Relaxed surfaces of Hf3TiN4 (R-3m)

Miller indices refer to the conventional cell with roughly a = 3.2 Å, c = 30.8 Å. A slab's termination, or an adsorbate's site, needn't be the most stable one. Unless it was free, the lattice is the bulk crystal's, which may come from another functional.

A (01-18) slab (12 Hf, 16 N and 4 Ti atoms), relaxed in r2SCAN:
32
Lattice="3.1613 0 0 0 12.5936 0 0 0 21.7943" pbc="T T F"
N 1.581 4.639 7.539
N 1.581 7.827 7.464
N 1.581 11.036 7.5
N 1.581 1.595 7.57
Hf 0 6.193 7.607
Hf 0 9.429 7.614
Hf 0 0.083 7.667
Ti 0 3.076 7.77
N 0 6.226 9.687
N 0 9.451 9.698
N 0 0.029 9.754
Ti 1.581 1.565 9.827
N 0 3.043 9.758
Hf 1.581 4.619 9.821
Hf 1.581 7.832 9.822
Hf 1.581 11.052 9.859
Hf 0 3.025 11.935
N 1.581 1.454 12.04
Hf 0 6.246 11.972
Hf 0 9.458 11.973
N 1.581 11.035 12.036
Ti 0 12.513 11.967
N 1.581 4.626 12.097
N 1.581 7.851 12.107
Ti 1.581 11.001 14.024
Hf 1.581 1.401 14.128
Hf 1.581 4.648 14.18
Hf 1.581 7.885 14.187
N 0 12.482 14.224
N 0 3.041 14.295
N 0 6.25 14.331
N 0 9.438 14.255

A (01-18) slab with H added as an adsorbate (1 H, 24 Hf, 32 N and 8 Ti atoms), relaxed in r2SCAN with the first 32 atoms held:
65
Lattice="6.3226 0 0 0 12.5936 0 0 0 21.7943" pbc="T T F"
N 1.581 7.827 6.214
N 4.742 7.827 6.214
N 1.581 11.036 6.25
N 4.742 11.036 6.25
N 1.581 1.595 6.32
N 4.742 1.595 6.32
N 1.581 4.639 6.289
N 4.742 4.639 6.289
Hf 0 0.083 6.417
Hf 3.161 0.083 6.417
Hf 0 6.193 6.357
Hf 3.161 6.193 6.357
Hf 0 9.429 6.364
Hf 3.161 9.429 6.364
Ti 0 3.076 6.52
Ti 3.161 3.076 6.52
N 0 6.226 8.437
N 3.161 6.226 8.437
N 0 9.451 8.448
N 3.161 9.451 8.448
N 0 0.029 8.504
N 3.161 0.029 8.504
N 0 3.043 8.508
N 3.161 3.043 8.508
Ti 1.581 1.565 8.577
Ti 4.742 1.565 8.577
Hf 1.581 4.619 8.571
Hf 4.742 4.619 8.571
Hf 1.581 7.832 8.572
Hf 4.742 7.832 8.572
Hf 1.581 11.052 8.609
Hf 4.742 11.052 8.609
Hf 0.017 3.047 10.679
Hf 3.144 3.047 10.679
Hf 0.015 6.226 10.713
Hf 3.146 6.226 10.713
Hf 3.163 9.452 10.718
Hf 6.321 9.452 10.718
Ti 0 12.504 10.693
Ti 3.161 12.504 10.693
N 1.581 1.466 10.785
N 4.742 1.474 10.783
N 1.581 11.035 10.776
N 4.742 11.038 10.773
N 1.581 4.631 10.865
N 4.742 4.626 10.883
N 1.581 7.834 10.866
N 4.742 7.825 10.867
Ti 1.581 11.002 12.752
Ti 4.742 11.005 12.752
Hf 1.581 1.399 12.865
Hf 4.742 1.395 12.852
Hf 4.742 4.634 12.949
Hf 1.581 7.883 12.935
Hf 4.742 7.891 12.926
N 3.17 3.031 13.002
N 6.314 3.031 13.002
N 3.168 6.252 13.029
N 6.316 6.252 13.029
N 0.002 9.428 13
N 3.16 9.428 13
N 0.001 12.475 12.959
N 3.16 12.475 12.959
Hf 1.581 4.636 13.171
H 1.581 4.622 15.076

A (01-18) slab with H added as an adsorbate (1 H, 24 Hf, 32 N and 8 Ti atoms), relaxed in r2SCAN with the first 32 atoms held:
65
Lattice="6.3226 0 0 0 12.5936 0 0 0 21.7943" pbc="T T F"
N 1.581 7.827 6.214
N 4.742 7.827 6.214
N 1.581 11.036 6.25
N 4.742 11.036 6.25
N 1.581 1.595 6.32
N 4.742 1.595 6.32
N 1.581 4.639 6.289
N 4.742 4.639 6.289
Hf 0 0.083 6.417
Hf 3.161 0.083 6.417
Hf 0 6.193 6.357
Hf 3.161 6.193 6.357
Hf 0 9.429 6.364
Hf 3.161 9.429 6.364
Ti 0 3.076 6.52
Ti 3.161 3.076 6.52
N 0 6.226 8.437
N 3.161 6.226 8.437
N 0 9.451 8.448
N 3.161 9.451 8.448
N 0 0.029 8.504
N 3.161 0.029 8.504
N 0 3.043 8.508
N 3.161 3.043 8.508
Ti 1.581 1.565 8.577
Ti 4.742 1.565 8.577
Hf 1.581 4.619 8.571
Hf 4.742 4.619 8.571
Hf 1.581 7.832 8.572
Hf 4.742 7.832 8.572
Hf 1.581 11.052 8.609
Hf 4.742 11.052 8.609
Hf 0 3.032 10.679
Hf 3.161 3.054 10.689
Hf 0 6.23 10.703
Hf 3.161 6.206 10.724
Hf 0 9.449 10.716
Hf 3.161 9.452 10.711
Ti 0 12.492 10.679
Ti 3.161 12.494 10.687
N 1.587 1.462 10.777
N 4.736 1.462 10.777
N 1.578 11.031 10.773
N 4.744 11.031 10.773
N 1.579 4.623 10.945
N 4.744 4.623 10.945
N 1.588 7.825 10.859
N 4.735 7.825 10.859
Ti 1.589 10.989 12.748
Ti 4.734 10.989 12.748
Hf 1.581 1.38 12.85
Hf 4.742 1.38 12.85
N 0 2.929 12.902
N 0 6.331 12.918
Hf 1.582 7.885 12.924
Hf 4.741 7.885 12.924
N 0 9.426 13.003
N 3.161 9.434 12.997
N 0 12.459 12.956
N 3.161 12.455 12.959
N 3.161 3.023 13.073
Hf 1.52 4.625 13.092
Hf 4.802 4.625 13.092
N 3.161 6.241 13.1
H 0 4.624 14.636

A (01-18) slab with S added as an adsorbate (24 Hf, 32 N, 1 S and 8 Ti atoms), relaxed in r2SCAN with the first 32 atoms held:
65
Lattice="6.3226 0 0 0 12.5936 0 0 0 21.7943" pbc="T T F"
N 1.581 7.827 6.214
N 4.742 7.827 6.214
N 1.581 11.036 6.25
N 4.742 11.036 6.25
N 1.581 1.595 6.32
N 4.742 1.595 6.32
N 1.581 4.639 6.289
N 4.742 4.639 6.289
Hf 0 0.083 6.417
Hf 3.161 0.083 6.417
Hf 0 6.193 6.357
Hf 3.161 6.193 6.357
Hf 0 9.429 6.364
Hf 3.161 9.429 6.364
Ti 0 3.076 6.52
Ti 3.161 3.076 6.52
N 0 6.226 8.437
N 3.161 6.226 8.437
N 0 9.451 8.448
N 3.161 9.451 8.448
N 0 0.029 8.504
N 3.161 0.029 8.504
N 0 3.043 8.508
N 3.161 3.043 8.508
Ti 1.581 1.565 8.577
Ti 4.742 1.565 8.577
Hf 1.581 4.619 8.571
Hf 4.742 4.619 8.571
Hf 1.581 7.832 8.572
Hf 4.742 7.832 8.572
Hf 1.581 11.052 8.609
Hf 4.742 11.052 8.609
Hf 0 3.071 10.7
Hf 3.161 3.057 10.692
Hf 0 6.196 10.729
Hf 3.161 6.214 10.714
Hf 0 9.445 10.71
Hf 3.161 9.439 10.714
Ti 0 12.503 10.683
Ti 3.161 12.505 10.677
N 1.572 1.468 10.782
N 4.751 1.468 10.782
N 1.587 11.03 10.777
N 4.735 11.03 10.777
N 1.571 7.823 10.868
N 4.752 7.823 10.868
N 1.58 4.628 10.951
N 4.743 4.628 10.951
Ti 1.567 10.996 12.746
Ti 4.755 10.997 12.746
Hf 1.586 1.39 12.857
Hf 4.737 1.39 12.857
N 3.161 2.922 12.861
N 3.161 6.347 12.874
Hf 1.585 7.884 12.934
Hf 4.737 7.884 12.934
N 3.161 12.462 12.947
N 0 9.436 12.99
N 3.161 9.426 12.994
N 0 12.459 12.951
N 0 3.034 13.07
N 0 6.236 13.093
Hf 1.632 4.625 13.223
Hf 4.69 4.625 13.222
S 3.16 4.627 15.253

A (01-18) slab with S added as an adsorbate (24 Hf, 32 N, 1 S and 8 Ti atoms), relaxed in r2SCAN with the first 32 atoms held:
65
Lattice="6.3226 0 0 0 12.5936 0 0 0 21.7943" pbc="T T F"
N 1.581 7.827 6.214
N 4.742 7.827 6.214
N 1.581 11.036 6.25
N 4.742 11.036 6.25
N 1.581 1.595 6.32
N 4.742 1.595 6.32
N 1.581 4.639 6.289
N 4.742 4.639 6.289
Hf 0 0.083 6.417
Hf 3.161 0.083 6.417
Hf 0 6.193 6.357
Hf 3.161 6.193 6.357
Hf 0 9.429 6.364
Hf 3.161 9.429 6.364
Ti 0 3.076 6.52
Ti 3.161 3.076 6.52
N 0 6.226 8.437
N 3.161 6.226 8.437
N 0 9.451 8.448
N 3.161 9.451 8.448
N 0 0.029 8.504
N 3.161 0.029 8.504
N 0 3.043 8.508
N 3.161 3.043 8.508
Ti 1.581 1.565 8.577
Ti 4.742 1.565 8.577
Hf 1.581 4.619 8.571
Hf 4.742 4.619 8.571
Hf 1.581 7.832 8.572
Hf 4.742 7.832 8.572
Hf 1.581 11.052 8.609
Hf 4.742 11.052 8.609
Hf 0.021 3.057 10.689
Hf 3.14 3.057 10.689
Hf 0.02 6.215 10.716
Hf 3.141 6.215 10.716
Hf 3.162 9.439 10.718
Hf 6.322 9.439 10.718
Ti 3.163 12.505 10.689
Ti 6.321 12.505 10.689
N 1.581 1.469 10.799
N 4.742 1.473 10.792
N 1.581 11.03 10.783
N 4.742 11.029 10.777
N 1.581 4.633 10.863
N 4.742 4.628 10.912
N 1.581 7.823 10.885
N 4.742 7.82 10.879
Ti 1.581 11.002 12.754
Ti 4.742 11.004 12.752
Hf 1.581 1.406 12.881
Hf 4.742 1.395 12.86
Hf 4.742 7.883 12.94
N 3.181 3.016 12.975
N 6.302 3.016 12.975
Hf 4.742 4.624 12.994
N 3.181 6.258 12.99
N 6.303 6.258 12.99
Hf 1.581 7.867 12.958
N 0.004 9.42 12.996
N 3.158 9.42 12.996
N 0.003 12.47 12.955
N 3.159 12.47 12.955
Hf 1.581 4.627 13.401
S 1.581 4.651 15.675
